Relaxed structures: Pm-3m BaNbO3(100) on I4mm Pb2ZrTiO6(110) [perovskite (100)]

2 cells of BaNbO3(100) on 1 of Pb2ZrTiO6(110), with [01-1] along [1-11]; the film is strained by +1.4% and −1.7% in the plane and +0.3% along its normal. The learned potential PET-MAD placed the film on the substrate, for up to three pairs of terminations. DFT then relaxed up to 6 Å on each side of the interface, with the rest of the substrate held and the rest of the film rigid, and the same atoms of each slab alone.

The interface (6 Ba, 6 Nb, 48 O, 10 Pb, 5 Ti and 5 Zr atoms), relaxed in r2SCAN+rVV10:
80
Lattice="5.7721 0 0 -0.1768 5.7694 0 0 0 44.8" pbc="T T F"
Pb 1.295 1.424 7.24
O 4.802 1.561 7.211
O 1.714 3.699 7.341
Pb 4.099 3.858 7.31
O -0.028 5.157 9.101
O 2.815 5.531 9.129
Zr 4.496 1.129 9.205
Ti 1.473 4.09 9.162
O 0.628 2.261 9.306
O 3.434 2.858 9.261
O 1.745 3.916 11.173
O 4.719 1.111 11.294
Pb 1.432 1.33 11.319
Pb 4.185 4.093 11.266
Ti 4.495 1.239 13.252
O 0.276 2.449 13.252
O 3.178 2.515 13.252
Zr 1.508 4.136 13.252
O 3.156 5.418 13.252
O 0.105 5.496 13.252
O 4.691 1.049 15.202
Pb 1.448 1.395 15.261
O 1.716 3.934 15.32
Pb 4.246 4.279 15.261
Zr 4.482 1.251 17.27
O 0.358 2.534 17.27
O 3.08 2.611 17.27
Ti 1.52 4.124 17.27
O 3.074 5.334 17.27
O 0.204 5.4 17.27
O 1.716 3.934 19.22
O 4.691 1.049 19.338
Pb 1.448 1.395 19.279
Pb 4.246 4.279 19.279
Ti 4.496 1.237 21.285
O 0.29 2.437 21.289
O 3.187 2.519 21.298
Zr 1.503 4.138 21.294
O 3.151 5.418 21.291
O 0.095 5.485 21.303
O 4.674 1.065 23.226
Pb 1.47 1.421 23.271
Pb 4.221 4.258 23.265
O 1.734 3.908 23.361
Zr 4.538 1.19 25.28
O 0.32 2.568 25.335
O 3.031 5.366 25.334
O 3.088 2.596 25.39
Ti 1.558 4.08 25.358
O 0.193 5.403 25.354
Ba 1.689 1.155 27.305
Ba 4.484 4.038 27.304
O 4.594 1.135 27.412
O 1.597 4.042 27.369
Nb 4.584 1.144 29.423
O 0.21 2.587 29.434
O 3.094 2.589 29.425
Nb 1.607 4.031 29.402
O 0.12 5.474 29.438
O 3.007 5.472 29.434
Ba 1.695 1.147 31.463
O 4.578 1.149 31.479
O 1.606 4.032 31.471
Ba 4.492 4.031 31.463
Nb 4.58 1.147 33.514
O 0.206 2.589 33.523
O 3.092 2.59 33.517
Nb 1.606 4.032 33.514
O 0.118 5.475 33.517
O 3.004 5.474 33.523
Ba 1.691 1.148 35.619
O 4.579 1.146 35.579
O 1.604 4.03 35.579
Ba 4.488 4.033 35.619
Nb 4.577 1.15 37.518
Nb 1.603 4.035 37.518
O 0.205 2.59 37.612
O 3.09 2.593 37.566
O 0.116 5.478 37.566
O 3.002 5.475 37.612

The strained slab of Pm-3m BaNbO3(100) alone (6 Ba, 6 Nb and 18 O atoms), relaxed in r2SCAN+rVV10:
30
Lattice="5.7721 0 0 -0.1768 5.7694 0 0 0 24" pbc="T T F"
Ba 1.682 1.155 6.93
O 4.566 1.152 6.929
O 1.592 4.036 6.929
Ba 4.48 4.039 6.93
Nb 4.567 1.153 8.894
O 0.194 2.595 8.918
O 3.08 2.595 8.894
Nb 1.593 4.038 8.894
O 0.106 5.48 8.894
O 2.991 5.48 8.918
Ba 1.681 1.153 10.989
O 4.567 1.153 10.952
O 1.593 4.037 10.952
Ba 4.479 4.037 10.989
Nb 4.568 1.153 13.011
O 0.194 2.594 13.02
O 3.08 2.595 13.014
Nb 1.593 4.037 13.011
O 0.105 5.48 13.014
O 2.991 5.479 13.02
Ba 1.678 1.153 15.116
O 4.566 1.151 15.077
O 1.591 4.035 15.077
Ba 4.476 4.038 15.116
Nb 4.565 1.155 17.015
Nb 1.59 4.04 17.015
O 0.192 2.595 17.109
O 3.077 2.598 17.063
O 0.103 5.483 17.063
O 2.99 5.48 17.109

The interface (6 Ba, 6 Nb, 48 O, 10 Pb, 5 Ti and 5 Zr atoms), relaxed in r2SCAN+rVV10:
80
Lattice="5.7721 0 0 -0.1768 5.7694 0 0 0 44.8" pbc="T T F"
O 4.802 1.561 7.13
Pb 1.295 1.424 7.159
Pb 4.099 3.858 7.229
O 1.714 3.699 7.26
O -0.028 5.157 9.021
O 2.815 5.531 9.048
Zr 4.496 1.129 9.124
Ti 1.473 4.09 9.081
O 0.628 2.261 9.225
O 3.434 2.858 9.18
O 1.745 3.916 11.092
O 4.719 1.111 11.213
Pb 1.432 1.33 11.238
Pb 4.185 4.093 11.185
Ti 4.495 1.239 13.171
O 0.276 2.449 13.171
O 3.178 2.515 13.171
Zr 1.508 4.136 13.171
O 3.156 5.418 13.171
O 0.105 5.496 13.171
O 4.691 1.049 15.121
Pb 1.448 1.395 15.18
O 1.716 3.934 15.239
Pb 4.246 4.279 15.18
Zr 4.482 1.251 17.189
O 0.358 2.534 17.189
O 3.08 2.611 17.189
Ti 1.52 4.124 17.189
O 3.074 5.334 17.189
O 0.204 5.4 17.189
O 1.716 3.934 19.14
Pb 1.448 1.395 19.198
Pb 4.246 4.279 19.198
O 4.691 1.049 19.257
Ti 4.494 1.24 21.189
O 0.282 2.445 21.198
O 3.186 2.506 21.197
Zr 1.501 4.142 21.216
O 3.17 5.41 21.212
O 0.113 5.503 21.225
O 4.682 1.081 23.15
Pb 1.446 1.43 23.212
Pb 4.195 4.266 23.225
O 1.768 3.883 23.266
O 0.317 2.62 25.114
O 2.999 5.389 25.096
Zr 4.558 1.163 25.182
Ti 1.593 4.036 25.295
O 3.095 2.62 25.372
O 0.156 5.474 25.352
O 4.59 1.181 27.395
Nb 3.075 2.657 27.415
O 1.618 4.065 27.432
Nb 0.173 5.471 27.399
O 1.71 1.177 27.574
O 4.508 4.062 27.574
Ba 0.207 2.609 29.395
Ba 3.033 5.523 29.398
O 3.103 2.627 29.496
O 0.13 5.51 29.495
O 1.708 1.182 31.533
O 4.593 1.183 31.54
Nb 3.103 2.628 31.516
O 1.62 4.067 31.534
O 4.506 4.067 31.533
Nb 0.137 5.505 31.511
Ba 0.221 2.625 33.544
Ba 3.018 5.509 33.544
O 3.108 2.625 33.577
O 0.133 5.51 33.577
O 1.709 1.183 35.624
O 4.596 1.184 35.638
Nb 3.108 2.626 35.631
O 1.622 4.069 35.638
O 4.506 4.068 35.624
Nb 0.134 5.511 35.631
Ba 0.228 2.63 37.566
O 3.104 2.621 37.648
O 0.129 5.506 37.648
Ba 3.025 5.515 37.566

The strained slab of Pm-3m BaNbO3(100) alone (6 Ba, 6 Nb and 18 O atoms), relaxed in r2SCAN+rVV10:
30
Lattice="5.7721 0 0 -0.1768 5.7694 0 0 0 24" pbc="T T F"
O 1.724 1.194 6.903
O 4.611 1.193 6.929
O 1.637 4.078 6.929
O 4.522 4.078 6.903
Nb 3.124 2.636 6.988
Nb 0.15 5.52 6.988
Ba 0.237 2.635 8.859
O 3.124 2.635 8.922
O 0.149 5.52 8.922
Ba 3.035 5.52 8.859
O 1.725 1.192 10.982
O 4.611 1.192 10.985
Nb 3.124 2.634 10.983
O 1.637 4.077 10.985
O 4.523 4.077 10.982
Nb 0.149 5.519 10.983
Ba 0.238 2.634 13.007
O 3.125 2.634 13.04
O 0.15 5.519 13.04
Ba 3.036 5.518 13.007
O 1.726 1.192 15.087
O 4.614 1.193 15.101
Nb 3.125 2.635 15.093
O 1.639 4.078 15.101
O 4.523 4.077 15.087
Nb 0.151 5.52 15.093
Ba 0.245 2.639 17.029
Ba 3.042 5.524 17.029
O 3.121 2.631 17.11
O 0.146 5.515 17.11

The interface (6 Ba, 6 Nb, 48 O, 10 Pb, 5 Ti and 5 Zr atoms), relaxed in r2SCAN+rVV10:
80
Lattice="5.7721 0 0 -0.1768 5.7694 0 0 0 44.8" pbc="T T F"
O 0.216 2.483 7.226
O 3.113 5.479 7.234
O 3.178 2.519 7.312
Zr 1.514 4.131 7.309
O 0.097 5.491 7.29
Ti 4.5 1.241 7.409
Pb 1.519 1.359 9.102
Pb 4.305 4.229 9.077
O 4.66 1.079 9.204
O 1.671 3.965 9.257
O 3.076 2.59 11.237
Zr 4.483 1.246 11.285
O 0.354 2.541 11.274
Ti 1.515 4.126 11.277
O 3.079 5.32 11.271
O 0.221 5.396 11.26
O 1.716 3.934 13.202
O 4.691 1.049 13.319
Pb 1.448 1.395 13.261
Pb 4.246 4.279 13.261
Ti 4.495 1.239 15.27
O 0.276 2.449 15.27
O 3.178 2.515 15.27
Zr 1.508 4.136 15.27
O 3.156 5.418 15.27
O 0.105 5.496 15.27
O 4.691 1.049 17.22
Pb 1.448 1.395 17.279
O 1.716 3.934 17.338
Pb 4.246 4.279 17.279
Zr 4.482 1.251 19.288
O 0.358 2.534 19.288
O 3.08 2.611 19.288
Ti 1.52 4.124 19.288
O 3.074 5.334 19.288
O 0.204 5.4 19.288
Pb 1.436 1.395 21.214
O 1.717 3.931 21.241
Pb 4.25 4.296 21.212
O 4.723 1.014 21.369
Ti 4.518 1.217 23.344
O 0.299 2.422 23.34
Zr 1.569 4.079 23.302
O 3.189 5.383 23.341
O 3.18 2.488 23.355
O 0.138 5.461 23.453
Pb 1.499 1.282 25.172
Pb 4.394 4.262 25.175
O 4.659 1.069 25.324
O 1.725 3.905 25.373
Nb 4.6 1.131 27.355
O 0.255 2.545 27.387
O 3.135 2.549 27.419
Nb 1.644 3.997 27.375
O 0.16 5.432 27.366
O 3.05 5.43 27.384
Ba 1.727 1.109 29.372
O 4.619 1.111 29.392
O 1.636 4.005 29.405
Ba 4.532 4.001 29.372
Nb 4.619 1.111 31.448
O 0.246 2.553 31.457
O 3.131 2.554 31.455
Nb 1.645 3.995 31.452
O 0.156 5.438 31.461
O 3.044 5.438 31.458
Ba 1.731 1.112 33.484
O 4.618 1.113 33.518
O 1.644 3.997 33.518
Ba 4.529 3.997 33.484
Nb 4.619 1.113 35.571
O 0.245 2.555 35.565
O 3.132 2.556 35.578
Nb 1.644 3.998 35.571
O 0.158 5.441 35.578
O 3.042 5.44 35.565
Ba 1.738 1.117 37.507
Ba 4.536 4.002 37.507
O 4.614 1.109 37.588
O 1.64 3.993 37.588
